Relaxed surfaces of LiZn8Zr9N18 (P3m1)

Miller indices refer to the conventional cell with roughly a = 9.8 Å, c = 5.3 Å. A slab's termination, or an adsorbate's site, needn't be the most stable one. Unless it was free, the lattice is the bulk crystal's, which may come from another functional.

A (20-21) slab (3 Li, 54 N, 24 Zn and 27 Zr atoms), relaxed in r2SCAN with the first 36 atoms held:
108
Lattice="9.8337 0 0 4.9168 13.5632 0 0 0 23.9583" pbc="T T F"
Zn 3.301 2.207 10.834
Zn 6.532 2.207 10.834
Zn 9.834 2.227 10.828
Zr 4.917 12.753 10.814
Zr 8.226 12.766 10.843
Zr 11.441 12.766 10.843
N 4.917 0.849 10.879
N 1.634 0.862 10.939
N 8.199 0.862 10.939
N 6.552 11.4 10.923
N 13.116 11.4 10.923
N 9.834 11.45 10.974
Zr 4.917 5.057 11.907
Zr 8.191 5.084 11.914
Zr 11.476 5.084 11.914
Zn 4.917 8.094 11.913
Zn 8.198 8.127 11.903
Zn 11.469 8.127 11.903
N 3.269 3.722 12.034
N 6.564 3.722 12.034
N 9.834 3.733 12.043
N 3.277 6.733 12.032
N 6.557 6.733 12.032
N 9.834 6.748 12.05
Zn 1.666 0.429 13.039
Zn 8.168 0.429 13.039
Zr 6.564 10.956 13.001
Zr 9.834 11.018 13.01
Zr 13.104 10.956 13.001
Li 4.917 0.477 13.063
N 4.917 9.596 13.125
N 8.199 9.608 13.144
N 11.468 9.608 13.144
N 4.917 12.625 13.136
N 8.159 12.591 13.137
N 11.509 12.591 13.137
N 3.28 7.436 7.624
N 6.554 7.436 7.624
N 9.834 7.43 7.656
Zr 4.917 8.703 7.665
Zr 8.216 8.723 7.698
Zr 11.451 8.723 7.698
N 9.834 10.342 7.673
N 6.557 10.373 7.714
N 13.111 10.373 7.714
Zn 4.917 11.513 7.856
Zn 8.231 11.504 7.857
Zn 11.436 11.504 7.857
N 8.189 13.271 8.639
N 11.478 13.271 8.639
N 3.272 2.613 8.73
N 6.561 2.613 8.73
N 9.834 2.617 8.746
N 4.917 13.276 8.652
Zr 1.645 1.049 8.793
Zr 4.917 1.04 8.754
Zr 8.189 1.049 8.793
Zn 4.917 3.828 8.844
Zn 1.639 3.839 8.863
Zn 8.194 3.839 8.863
Zr 3.273 6.802 9.582
Zr 6.561 6.802 9.582
Zr 9.834 6.855 9.634
N 4.917 5.458 9.766
N 8.204 5.468 9.792
N 11.463 5.468 9.792
N 4.917 8.5 9.795
N 8.173 8.474 9.799
N 11.495 8.474 9.799
Zn 6.579 9.846 9.796
Zn 13.088 9.846 9.796
Li 9.834 9.866 9.85
Zr 9.834 3.232 14.095
N 1.64 1.919 14.238
N 8.193 1.919 14.238
Zr 3.327 3.302 14.166
Zr 6.506 3.302 14.166
N 4.917 4.95 14.188
N 8.203 4.986 14.25
N 11.465 4.986 14.25
Zn 3.299 6.362 14.187
Zn 6.535 6.362 14.187
Zn 9.834 6.367 14.214
N 4.917 1.973 14.295
Zr 4.917 9.174 15.175
Zr 8.196 9.19 15.19
Zr 11.471 9.19 15.19
N 3.274 7.897 15.332
N 6.56 7.897 15.332
N 9.834 7.911 15.346
N 6.547 10.822 15.279
N 9.834 10.839 15.287
N 13.12 10.822 15.279
Zn 8.206 12.173 15.401
Zn 11.462 12.173 15.401
Zn 4.917 12.129 15.476
Zn 1.643 4.343 16.218
Zn 8.191 4.343 16.218
Zr 1.662 1.438 16.293
Zr 8.171 1.438 16.293
Zr 4.917 1.525 16.309
Li 4.917 4.5 16.341
N 3.291 0.228 16.403
N 6.543 0.228 16.403
N 9.834 0.214 16.422
N 3.239 3.173 16.387
N 6.595 3.173 16.387
N 9.834 3.243 16.386

A (20-21) slab (3 Li, 54 N, 24 Zn and 27 Zr atoms), relaxed in r2SCAN with the first 54 atoms held:
108
Lattice="9.8337 0 0 4.9168 13.5632 0 0 0 23.9583" pbc="T T F"
N 3.28 7.436 6.374
N 6.554 7.436 6.374
N 9.834 7.43 6.406
Zr 4.917 8.703 6.415
Zr 8.216 8.723 6.448
Zr 11.451 8.723 6.448
N 9.834 10.342 6.423
N 6.557 10.373 6.464
N 13.111 10.373 6.464
Zn 4.917 11.513 6.606
Zn 8.231 11.504 6.607
Zn 11.436 11.504 6.607
N 4.917 13.276 7.402
N 8.189 13.271 7.389
N 11.478 13.271 7.389
Zr 1.645 1.049 7.543
Zr 4.917 1.04 7.504
Zr 8.189 1.049 7.543
N 3.272 2.613 7.48
N 6.561 2.613 7.48
N 9.834 2.617 7.496
Zn 1.639 3.839 7.613
Zn 4.917 3.828 7.594
Zn 8.194 3.839 7.613
Zr 3.273 6.802 8.332
Zr 6.561 6.802 8.332
Zr 9.834 6.855 8.384
N 4.917 5.458 8.516
N 8.204 5.468 8.542
N 11.463 5.468 8.542
N 4.917 8.5 8.545
N 8.173 8.474 8.549
N 11.495 8.474 8.549
Zn 6.579 9.846 8.546
Zn 13.088 9.846 8.546
Li 9.834 9.866 8.6
N 4.917 0.849 9.629
Zn 3.301 2.207 9.584
Zn 6.532 2.207 9.584
Zn 9.834 2.227 9.578
Zr 4.917 12.753 9.564
Zr 8.226 12.766 9.593
Zr 11.441 12.766 9.593
N 1.634 0.862 9.689
N 8.199 0.862 9.689
N 6.552 11.4 9.673
N 13.116 11.4 9.673
N 9.834 11.45 9.724
Zr 4.917 5.057 10.657
Zr 8.191 5.084 10.664
Zr 11.476 5.084 10.664
Zn 4.917 8.094 10.663
Zn 8.198 8.127 10.653
Zn 11.469 8.127 10.653
N 3.276 6.718 10.737
N 6.558 6.718 10.737
N 9.834 6.728 10.749
N 3.266 3.714 10.754
N 6.567 3.714 10.754
N 9.834 3.724 10.757
Zr 6.567 11.012 11.803
Zr 13.1 11.012 11.803
Zr 9.834 11.101 11.823
N 4.917 12.639 11.772
N 8.166 12.604 11.779
N 11.501 12.604 11.779
Zn 1.664 0.317 11.922
Zn 8.17 0.317 11.922
Li 4.917 0.416 11.88
N 4.917 9.589 11.896
N 8.2 9.612 11.903
N 11.468 9.612 11.903
Zr 9.834 3.195 12.808
Zr 3.326 3.267 12.883
Zr 6.508 3.267 12.883
N 4.917 4.927 12.922
Zn 3.301 6.335 12.922
Zn 6.532 6.335 12.922
Zn 9.834 6.336 12.946
N 1.64 1.89 12.998
N 4.917 1.948 13.049
N 8.194 1.89 12.998
N 8.204 4.962 12.98
N 11.463 4.962 12.98
Zr 4.917 9.131 13.918
Zr 8.198 9.143 13.922
Zr 11.469 9.143 13.922
N 3.274 7.867 14.064
N 6.56 7.867 14.064
N 9.834 7.877 14.071
N 6.551 10.83 14.088
N 9.834 10.837 14.106
N 13.117 10.83 14.088
Zn 8.202 12.063 14.443
Zn 11.465 12.063 14.443
Zn 4.917 12.039 14.478
Zn 1.643 4.334 14.941
Zn 8.19 4.334 14.941
Zr 1.664 1.439 15.061
Zr 8.17 1.439 15.061
Zr 4.917 1.524 15.069
N 3.239 3.17 15.12
N 6.594 3.17 15.12
N 9.834 3.237 15.116
Li 4.917 4.497 15.057
N 3.29 0.226 15.215
N 6.544 0.226 15.215
N 9.834 0.211 15.225

A (20-21) slab with F added as an adsorbate (1 F, 3 Li, 54 N, 24 Zn and 27 Zr atoms), relaxed in r2SCAN with the first 54 atoms held:
109
Lattice="9.8337 0 0 4.9168 13.5632 0 0 0 23.9583" pbc="T T F"
N 3.291 0.228 6.305
N 6.543 0.228 6.305
N 9.834 0.214 6.287
N 3.239 3.173 6.321
N 6.595 3.173 6.321
N 9.834 3.243 6.322
Zr 1.662 1.438 6.416
Zr 8.171 1.438 6.416
Zr 4.917 1.525 6.399
Li 4.917 4.5 6.368
Zn 1.643 4.343 6.49
Zn 8.191 4.343 6.49
Zn 4.917 12.129 7.233
Zn 8.206 12.173 7.308
Zn 11.462 12.173 7.308
N 3.274 7.897 7.376
N 6.56 7.897 7.376
N 9.834 7.911 7.362
N 6.547 10.822 7.43
N 9.834 10.839 7.421
N 13.12 10.822 7.43
Zr 4.917 9.174 7.534
Zr 8.196 9.19 7.518
Zr 11.471 9.19 7.518
N 4.917 1.973 8.413
N 1.64 1.919 8.47
N 8.193 1.919 8.47
Zr 3.327 3.302 8.542
Zr 6.506 3.302 8.542
N 4.917 4.95 8.52
N 8.203 4.986 8.459
N 11.465 4.986 8.459
Zn 3.299 6.362 8.522
Zn 6.535 6.362 8.522
Zn 9.834 6.367 8.495
Zr 9.834 3.232 8.614
Li 4.917 0.477 9.645
N 4.917 9.596 9.583
N 8.199 9.608 9.564
N 11.468 9.608 9.564
N 4.917 12.625 9.573
N 8.159 12.591 9.572
N 11.509 12.591 9.572
Zn 1.666 0.429 9.669
Zn 8.168 0.429 9.669
Zr 6.564 10.956 9.707
Zr 9.834 11.018 9.698
Zr 13.104 10.956 9.707
N 3.269 3.722 10.674
N 6.564 3.722 10.674
N 9.834 3.733 10.666
N 3.277 6.733 10.676
N 6.557 6.733 10.676
N 9.834 6.748 10.658
Zr 4.914 5.089 10.777
Zr 8.188 5.12 10.755
Zr 11.483 5.122 10.754
Zn 4.917 8.05 10.761
Zn 8.199 8.086 10.775
Zn 11.469 8.087 10.776
N 1.637 0.827 11.769
N 8.193 0.864 11.804
Zn 3.208 2.184 11.817
Zn 6.526 2.187 11.778
Zn 9.928 2.202 11.821
N 6.552 11.407 11.812
N 13.125 11.412 11.803
N 9.827 11.45 11.768
Zr 11.445 12.703 11.836
Zr 8.197 12.765 11.844
N 4.918 0.848 11.851
Zr 4.958 12.762 11.86
Li 9.828 9.846 12.843
N 4.916 5.454 12.923
N 8.204 5.464 12.894
N 11.465 5.457 12.896
N 4.917 8.484 12.906
N 8.17 8.456 12.902
N 11.498 8.455 12.902
Zn 6.579 9.822 12.891
Zn 13.091 9.829 12.886
Zr 3.27 6.78 13.141
Zr 6.562 6.782 13.137
Zr 9.836 6.828 13.085
Zn 1.64 3.783 13.789
Zn 4.906 3.795 13.82
Zn 8.205 3.805 13.793
Zr 4.914 1.037 13.925
Zr 8.194 1.045 13.89
N 3.27 2.59 13.928
N 6.56 2.61 13.933
N 9.838 2.594 13.908
N 4.891 13.239 14.023
N 8.216 13.232 14.034
N 11.479 13.245 14.048
Zr 1.643 1.005 14.302
Zn 4.914 11.52 14.845
Zn 8.236 11.509 14.849
Zn 11.432 11.51 14.833
Zr 4.918 8.708 15.038
Zr 8.216 8.723 15.005
Zr 11.453 8.723 15.005
N 9.835 10.321 15.024
N 6.557 10.351 14.979
N 13.109 10.352 14.977
N 3.281 7.432 15.09
N 6.553 7.431 15.088
N 9.835 7.425 15.053
F 1.624 1.01 16.244

A (20-21) slab (3 Li, 54 N, 24 Zn and 27 Zr atoms), relaxed in r2SCAN with the first 54 atoms held:
108
Lattice="9.8337 0 0 4.9168 13.5632 0 0 0 23.9583" pbc="T T F"
N 3.291 0.228 6.305
N 6.543 0.228 6.305
N 9.834 0.214 6.287
N 3.239 3.173 6.321
N 6.595 3.173 6.321
N 9.834 3.243 6.322
Zr 1.662 1.438 6.416
Zr 8.171 1.438 6.416
Zr 4.917 1.525 6.399
Li 4.917 4.5 6.368
Zn 1.643 4.343 6.49
Zn 8.191 4.343 6.49
Zn 4.917 12.129 7.233
Zn 8.206 12.173 7.308
Zn 11.462 12.173 7.308
N 3.274 7.897 7.376
N 6.56 7.897 7.376
N 9.834 7.911 7.362
N 6.547 10.822 7.43
N 9.834 10.839 7.421
N 13.12 10.822 7.43
Zr 4.917 9.174 7.534
Zr 8.196 9.19 7.518
Zr 11.471 9.19 7.518
N 4.917 1.973 8.413
N 1.64 1.919 8.47
N 8.193 1.919 8.47
Zr 3.327 3.302 8.542
Zr 6.506 3.302 8.542
N 4.917 4.95 8.52
N 8.203 4.986 8.459
N 11.465 4.986 8.459
Zn 3.299 6.362 8.522
Zn 6.535 6.362 8.522
Zn 9.834 6.367 8.495
Zr 9.834 3.232 8.614
Li 4.917 0.477 9.645
N 4.917 9.596 9.583
N 8.199 9.608 9.564
N 11.468 9.608 9.564
N 4.917 12.625 9.573
N 8.159 12.591 9.572
N 11.509 12.591 9.572
Zn 1.666 0.429 9.669
Zn 8.168 0.429 9.669
Zr 6.564 10.956 9.707
Zr 9.834 11.018 9.698
Zr 13.104 10.956 9.707
N 3.269 3.722 10.674
N 6.564 3.722 10.674
N 9.834 3.733 10.666
N 3.277 6.733 10.676
N 6.557 6.733 10.676
N 9.834 6.748 10.658
Zr 8.185 5.133 10.745
Zr 11.483 5.132 10.745
Zr 4.917 5.102 10.768
Zn 4.917 8.051 10.762
Zn 8.198 8.086 10.775
Zn 11.469 8.086 10.774
N 1.636 0.862 11.82
N 8.196 0.863 11.819
Zn 3.305 2.209 11.799
Zn 6.527 2.207 11.797
Zn 9.834 2.229 11.81
N 6.549 11.41 11.818
N 9.834 11.45 11.782
N 13.117 11.41 11.818
Zr 4.917 12.708 11.842
Zr 8.224 12.72 11.824
Zr 11.444 12.719 11.823
N 4.916 0.847 11.862
N 4.917 5.455 12.922
N 8.203 5.465 12.892
N 11.464 5.465 12.892
N 4.917 8.487 12.907
N 8.171 8.459 12.904
N 11.497 8.458 12.904
Zn 6.579 9.821 12.904
Li 9.833 9.835 12.855
Zn 13.087 9.82 12.904
Zr 3.271 6.781 13.141
Zr 6.562 6.782 13.14
Zr 9.833 6.83 13.085
Zn 1.639 3.817 13.804
Zn 4.915 3.807 13.829
Zn 8.193 3.817 13.804
Zr 1.643 1.035 13.909
Zr 4.917 1.029 13.942
Zr 8.189 1.037 13.908
N 6.559 2.606 13.95
N 9.833 2.611 13.932
N 3.273 2.606 13.95
N 4.916 13.256 14.043
N 8.189 13.25 14.057
N 11.478 13.251 14.058
Zn 4.915 11.511 14.835
Zn 8.232 11.5 14.837
Zn 11.431 11.5 14.837
Zr 4.917 8.699 15.041
Zr 8.216 8.716 15.008
Zr 11.451 8.716 15.008
N 9.832 10.322 15.03
N 6.555 10.354 14.986
N 13.109 10.353 14.986
N 3.28 7.425 15.09
N 6.553 7.425 15.09
N 9.833 7.418 15.054

A (30-31) slab (4 Li, 72 N, 32 Zn and 36 Zr atoms), relaxed in r2SCAN with the first 72 atoms held:
144
Lattice="9.8337 0 0 4.9168 17.9792 0 0 0 23.4747" pbc="T T F"
Zn 1.636 5.213 10
Zn 4.917 5.183 10.016
Zn 8.198 5.213 10
Zn 3.251 11.187 10.036
Zn 6.582 11.187 10.036
Zn 4.917 17.196 10.031
Zn 8.218 17.177 10.041
Zn 11.449 17.177 10.041
Li 9.834 11.239 10.051
N 9.834 15.851 10.335
N 3.277 3.867 10.384
N 6.557 3.867 10.384
N 9.834 3.885 10.399
N 8.159 9.828 10.39
N 11.509 9.828 10.39
N 4.917 9.861 10.383
N 6.551 15.874 10.392
N 13.116 15.874 10.392
Zr 1.642 2.225 10.572
Zr 4.917 2.197 10.57
Zr 8.191 2.225 10.572
Zr 3.27 8.196 10.558
Zr 6.564 8.196 10.558
Zr 9.834 8.259 10.555
Zr 4.917 14.208 10.577
Zr 8.226 14.226 10.604
Zr 11.441 14.226 10.604
N 3.269 0.908 10.941
N 6.564 0.908 10.941
N 9.834 0.92 10.947
N 4.917 6.883 10.931
N 8.199 6.898 10.947
N 11.468 6.898 10.947
N 6.552 12.898 10.934
N 13.116 12.898 10.934
N 9.834 12.957 10.975
Zn 3.301 3.847 12.541
Zn 6.532 3.847 12.541
Zn 9.834 3.865 12.531
Zn 4.917 9.831 12.517
Zn 8.198 9.861 12.5
Zn 11.469 9.861 12.5
Zn 6.582 15.835 12.536
Zn 13.085 15.835 12.536
Li 9.834 15.888 12.551
N 4.917 2.52 12.835
N 1.634 2.544 12.892
N 8.199 2.544 12.892
N 3.277 8.516 12.884
N 6.557 8.516 12.884
N 9.834 8.533 12.899
N 4.917 14.51 12.883
N 8.159 14.477 12.89
N 11.509 14.477 12.89
Zr 3.31 0.896 13.104
Zr 6.524 0.896 13.104
Zr 9.834 0.877 13.077
Zr 4.917 6.846 13.07
Zr 8.191 6.873 13.072
Zr 11.476 6.873 13.072
Zr 6.564 12.845 13.058
Zr 13.104 12.845 13.058
Zr 9.834 12.908 13.055
N 3.269 5.556 13.441
N 6.564 5.556 13.441
N 9.834 5.569 13.447
N 4.917 11.531 13.431
N 8.199 11.546 13.447
N 11.468 11.546 13.447
N 6.552 17.546 13.434
N 13.116 17.546 13.434
N 9.834 17.605 13.475
Li 9.834 6.559 7.711
Zn 4.917 0.484 7.843
Zn 1.637 0.502 7.861
Zn 8.197 0.502 7.861
N 1.664 5.205 7.92
N 8.169 5.205 7.92
N 4.917 5.252 7.917
Zn 3.242 6.481 7.855
Zn 6.591 6.481 7.855
N 3.284 11.27 7.93
N 6.55 11.27 7.93
N 9.834 11.254 7.934
Zn 4.917 12.485 7.87
Zn 8.228 12.472 7.88
Zn 11.44 12.472 7.88
N 4.917 17.248 7.917
N 8.189 17.244 7.909
N 11.478 17.244 7.909
Zr 3.268 3.702 8.233
Zr 6.565 3.702 8.233
Zr 9.834 3.785 8.236
Zr 4.917 9.705 8.243
Zr 6.561 15.694 8.248
Zr 9.834 15.677 8.211
Zr 13.106 15.694 8.248
N 1.629 2.344 8.308
N 4.917 2.324 8.287
N 8.204 2.344 8.308
N 3.286 8.338 8.291
N 6.548 8.338 8.291
Zr 8.232 9.71 8.267
Zr 11.435 9.71 8.267
N 4.917 14.347 8.295
N 8.188 14.341 8.276
N 11.479 14.341 8.276
N 9.834 8.394 8.375
N 3.209 1.089 15.322
N 6.625 1.089 15.322
N 9.834 1.146 15.316
N 4.917 7.184 15.275
N 8.203 7.154 15.32
N 11.464 7.154 15.32
Zn 3.267 8.45 15.336
Zn 6.567 8.45 15.336
N 6.547 13.132 15.308
N 13.12 13.132 15.308
N 9.834 13.15 15.313
Zn 8.197 14.442 15.28
Zn 11.47 14.442 15.28
Zn 1.658 2.427 15.404
Zn 8.175 2.427 15.404
Li 4.917 2.536 15.404
Zn 9.834 8.453 15.35
Zn 4.917 14.413 15.364
Zr 9.834 5.471 15.546
Zr 4.917 11.45 15.528
Zr 8.198 11.471 15.541
Zr 11.47 11.471 15.541
Zr 6.567 17.448 15.531
Zr 13.101 17.448 15.531
Zr 9.834 17.503 15.534
Zr 3.281 5.487 15.567
Zr 6.553 5.487 15.567
N 1.635 4.252 15.89
N 8.199 4.252 15.89
N 3.27 10.258 15.897
N 6.564 10.258 15.897
N 9.834 10.266 15.907
N 4.917 16.22 15.914
N 8.203 16.24 15.885
N 11.464 16.24 15.885
N 4.917 4.396 16.012

A (30-31) slab (4 Li, 72 N, 32 Zn and 36 Zr atoms), relaxed in r2SCAN with the first 72 atoms held:
144
Lattice="9.8337 0 0 4.9168 17.9792 0 0 0 23.4747" pbc="T T F"
Li 9.834 6.559 6.461
Zn 1.637 0.502 6.611
Zn 4.917 0.484 6.593
Zn 8.197 0.502 6.611
Zn 3.242 6.481 6.605
Zn 6.591 6.481 6.605
Zn 4.917 12.485 6.62
Zn 8.228 12.472 6.63
Zn 11.44 12.472 6.63
N 1.664 5.205 6.67
N 8.169 5.205 6.67
N 4.917 5.252 6.667
N 3.284 11.27 6.68
N 6.55 11.27 6.68
N 9.834 11.254 6.684
N 4.917 17.248 6.667
N 8.189 17.244 6.659
N 11.478 17.244 6.659
N 4.917 2.324 7.037
Zr 3.268 3.702 6.983
Zr 6.565 3.702 6.983
Zr 9.834 3.785 6.986
N 3.286 8.338 7.041
N 6.548 8.338 7.041
Zr 4.917 9.705 6.993
Zr 8.232 9.71 7.017
Zr 11.435 9.71 7.017
N 4.917 14.347 7.045
N 8.188 14.341 7.026
N 11.479 14.341 7.026
Zr 6.561 15.694 6.998
Zr 9.834 15.677 6.961
Zr 13.106 15.694 6.998
N 1.629 2.344 7.058
N 8.204 2.344 7.058
N 9.834 8.394 7.125
Zn 1.636 5.213 8.75
Zn 4.917 5.183 8.766
Zn 8.198 5.213 8.75
Zn 3.251 11.187 8.786
Zn 6.582 11.187 8.786
Li 9.834 11.239 8.801
Zn 4.917 17.196 8.781
Zn 8.218 17.177 8.791
Zn 11.449 17.177 8.791
N 3.277 3.867 9.134
N 6.557 3.867 9.134
N 9.834 3.885 9.149
N 8.159 9.828 9.14
N 11.509 9.828 9.14
N 4.917 9.861 9.133
N 6.551 15.874 9.142
N 9.834 15.851 9.085
N 13.116 15.874 9.142
Zr 1.642 2.225 9.322
Zr 4.917 2.197 9.32
Zr 8.191 2.225 9.322
Zr 3.27 8.196 9.308
Zr 6.564 8.196 9.308
Zr 9.834 8.259 9.305
Zr 4.917 14.208 9.327
Zr 8.226 14.226 9.354
Zr 11.441 14.226 9.354
N 3.269 0.908 9.691
N 6.564 0.908 9.691
N 9.834 0.92 9.697
N 4.917 6.883 9.681
N 8.199 6.898 9.697
N 11.468 6.898 9.697
N 6.552 12.898 9.684
N 13.116 12.898 9.684
N 9.834 12.957 9.725
Zn 3.277 3.852 11.437
Zn 6.557 3.852 11.437
Zn 9.834 3.863 11.428
Zn 4.917 9.829 11.408
Zn 8.202 9.863 11.382
Zn 11.465 9.863 11.382
Zn 6.576 15.823 11.449
Zn 13.092 15.823 11.449
Li 9.834 15.921 11.386
N 1.633 2.568 11.496
N 4.917 2.567 11.489
N 8.201 2.568 11.496
N 3.275 8.54 11.494
N 6.558 8.54 11.494
N 9.834 8.552 11.518
N 4.917 14.541 11.487
N 8.16 14.505 11.499
N 11.507 14.505 11.499
Zr 3.294 0.974 11.933
Zr 6.54 0.974 11.933
Zr 9.834 0.981 11.89
Zr 4.917 6.949 11.879
Zr 8.196 6.978 11.881
Zr 11.471 6.978 11.881
Zr 6.567 12.945 11.868
Zr 13.1 12.945 11.868
Zr 9.834 13.031 11.867
N 3.276 5.603 12.23
N 6.558 5.603 12.23
N 9.834 5.611 12.228
N 4.917 11.569 12.216
N 8.2 11.595 12.219
N 11.467 11.595 12.219
N 6.543 17.581 12.212
N 13.124 17.581 12.212
N 9.834 17.668 12.274
N 3.197 1.136 14.141
N 6.636 1.136 14.141
N 9.834 1.201 14.134
N 4.917 7.244 14.099
N 8.204 7.205 14.143
N 11.464 7.205 14.143
N 6.55 13.187 14.127
N 9.834 13.202 14.142
N 13.118 13.187 14.127
Zn 1.661 2.438 14.336
Zn 8.173 2.438 14.336
Li 4.917 2.551 14.33
Zr 3.282 5.51 14.335
Zr 6.551 5.51 14.335
Zr 9.834 5.496 14.315
Zn 3.266 8.457 14.287
Zn 6.567 8.457 14.287
Zn 9.834 8.456 14.305
Zr 4.917 11.473 14.297
Zr 8.2 11.49 14.301
Zr 11.468 11.49 14.301
Zn 4.917 14.423 14.308
Zn 8.196 14.442 14.265
Zn 11.471 14.442 14.265
Zr 6.566 17.47 14.306
Zr 9.834 17.529 14.32
Zr 13.101 17.47 14.306
N 1.633 4.279 14.687
N 8.2 4.279 14.687
N 3.27 10.29 14.696
N 6.564 10.29 14.696
N 9.834 10.293 14.697
N 4.917 16.251 14.723
N 8.203 16.273 14.691
N 11.464 16.273 14.691
N 4.917 4.426 14.797

A (30-31) slab with F added as an adsorbate (1 F, 4 Li, 72 N, 32 Zn and 36 Zr atoms), relaxed in r2SCAN with the first 72 atoms held:
145
Lattice="9.8337 0 0 4.9168 17.9792 0 0 0 23.4747" pbc="T T F"
N 4.917 4.396 6.213
N 1.635 4.252 6.334
N 8.199 4.252 6.334
N 3.27 10.258 6.328
N 6.564 10.258 6.328
N 9.834 10.266 6.318
N 4.917 16.22 6.31
N 8.203 16.24 6.339
N 11.464 16.24 6.339
Zr 3.281 5.487 6.658
Zr 6.553 5.487 6.658
Zr 9.834 5.471 6.679
Zr 4.917 11.45 6.696
Zr 8.198 11.471 6.683
Zr 11.47 11.471 6.683
Zr 6.567 17.448 6.694
Zr 13.101 17.448 6.694
Zr 9.834 17.503 6.69
Zn 1.658 2.427 6.821
Zn 8.175 2.427 6.821
Li 4.917 2.536 6.821
N 3.209 1.089 6.903
N 6.625 1.089 6.903
N 9.834 1.146 6.909
N 4.917 7.184 6.949
N 8.203 7.154 6.905
N 11.464 7.154 6.905
Zn 3.267 8.45 6.889
Zn 6.567 8.45 6.889
Zn 9.834 8.453 6.874
N 6.547 13.132 6.916
N 13.12 13.132 6.916
N 9.834 13.15 6.912
Zn 4.917 14.413 6.86
Zn 8.197 14.442 6.945
Zn 11.47 14.442 6.945
N 3.269 5.556 8.784
N 6.564 5.556 8.784
N 9.834 5.569 8.777
N 4.917 11.531 8.794
N 8.199 11.546 8.777
N 11.468 11.546 8.777
N 6.552 17.546 8.79
N 13.116 17.546 8.79
N 9.834 17.605 8.75
Zr 3.31 0.896 9.121
Zr 6.524 0.896 9.121
Zr 9.834 0.877 9.147
Zr 4.917 6.846 9.155
Zr 8.191 6.873 9.152
Zr 11.476 6.873 9.152
Zr 6.564 12.845 9.167
Zr 13.104 12.845 9.167
Zr 9.834 12.908 9.169
N 1.634 2.544 9.333
N 8.199 2.544 9.333
N 3.277 8.516 9.34
N 6.557 8.516 9.34
N 9.834 8.533 9.326
N 4.917 14.51 9.342
N 8.159 14.477 9.335
N 11.509 14.477 9.335
N 4.917 2.52 9.39
Zn 3.301 3.847 9.684
Zn 6.532 3.847 9.684
Zn 9.834 3.865 9.694
Zn 4.917 9.831 9.708
Zn 8.198 9.861 9.725
Zn 11.469 9.861 9.725
Zn 6.582 15.835 9.689
Zn 13.085 15.835 9.689
Li 9.834 15.888 9.674
N 3.266 0.946 11.336
N 6.559 0.951 11.326
N 9.84 0.965 11.318
N 4.919 6.914 11.335
N 8.191 6.936 11.317
N 11.474 6.922 11.324
N 6.548 12.936 11.339
N 13.119 12.936 11.339
N 9.834 12.976 11.311
Zr 8.19 2.219 11.595
Zr 1.678 2.284 11.618
Zr 4.878 2.254 11.648
Zr 3.27 8.187 11.612
Zr 6.558 8.193 11.609
Zr 9.838 8.216 11.641
Zr 4.916 14.213 11.576
Zr 8.225 14.222 11.557
Zr 11.442 14.223 11.556
N 3.281 3.863 11.822
N 6.558 3.895 11.882
N 9.833 3.926 11.876
N 4.915 9.885 11.887
N 8.167 9.86 11.876
N 11.499 9.856 11.876
N 6.553 15.897 11.886
N 9.833 15.871 11.921
N 13.114 15.897 11.884
Zn 3.247 11.203 12.123
Zn 6.584 11.205 12.125
Li 9.834 11.218 12.07
Zn 4.92 17.233 12.12
Zn 8.219 17.206 12.118
Zn 11.442 17.213 12.112
Zn 1.742 5.208 12.187
Zn 4.822 5.183 12.173
Zn 8.2 5.235 12.159
N 9.834 8.38 13.803
N 1.608 2.338 13.864
N 4.941 2.318 13.869
N 8.205 2.348 13.867
N 3.285 8.324 13.882
N 6.545 8.333 13.883
N 4.916 14.342 13.881
N 8.189 14.334 13.899
N 11.478 14.335 13.898
Zr 6.561 3.716 13.981
Zr 9.838 3.799 13.974
Zr 4.914 9.696 13.981
Zr 8.231 9.708 13.952
Zr 11.437 9.705 13.955
Zr 6.56 15.7 13.977
Zr 9.833 15.685 14.006
Zr 13.106 15.701 13.974
Zn 1.631 0.51 14.35
Zn 8.194 0.514 14.333
N 1.692 5.189 14.266
N 4.921 5.247 14.274
N 8.177 5.224 14.268
Zn 3.267 6.451 14.336
Zn 6.585 6.475 14.34
N 9.833 11.243 14.281
N 3.28 11.267 14.26
N 6.551 11.268 14.26
Zn 4.916 12.485 14.321
Zn 8.232 12.472 14.316
Zn 11.433 12.472 14.315
N 4.914 17.246 14.275
N 8.189 17.239 14.287
N 11.476 17.242 14.286
Zn 4.916 0.493 14.369
Zr 3.254 3.6 14.413
Li 9.863 6.55 14.502
F 3.28 3.257 16.332
